Relaxed point defects in Hf3Ge (I-4)

Each is one defect in a periodic cell, named by the atoms that it adds and removes. Nearby atoms may have rearranged, and its site needn't be the most stable one. Unless it was free, the lattice is the bulk crystal's, which may come from another functional.

One interstitial He atom (Ge4HeHf12), relaxed in r2SCAN with the lattice free:
17
Lattice="0 0 5.4886 5.4683 -5.4683 -8.2329 5.4683 5.4683 8.2329" pbc="T T T"
Hf 7.483 -3.089 -4.148
Hf 6.46 -4.268 -1.627
Hf 1.201 -0.992 -1.118
Hf 7.019 -0.291 -0.109
Ge 5.072 -2.278 0.142
Hf 2.38 -2.015 1.403
Ge 7.746 -0.396 2.603
Ge 3.19 0.396 2.603
He 0 0 2.744
Hf 5.177 -1.551 2.853
Hf 5.76 1.551 2.853
Hf 9.736 0.992 4.371
Hf 3.918 0.291 5.38
Ge 5.865 2.278 5.63
Hf 3.454 3.089 6.83
Hf 8.557 2.015 6.892
Hf 4.476 4.268 9.351
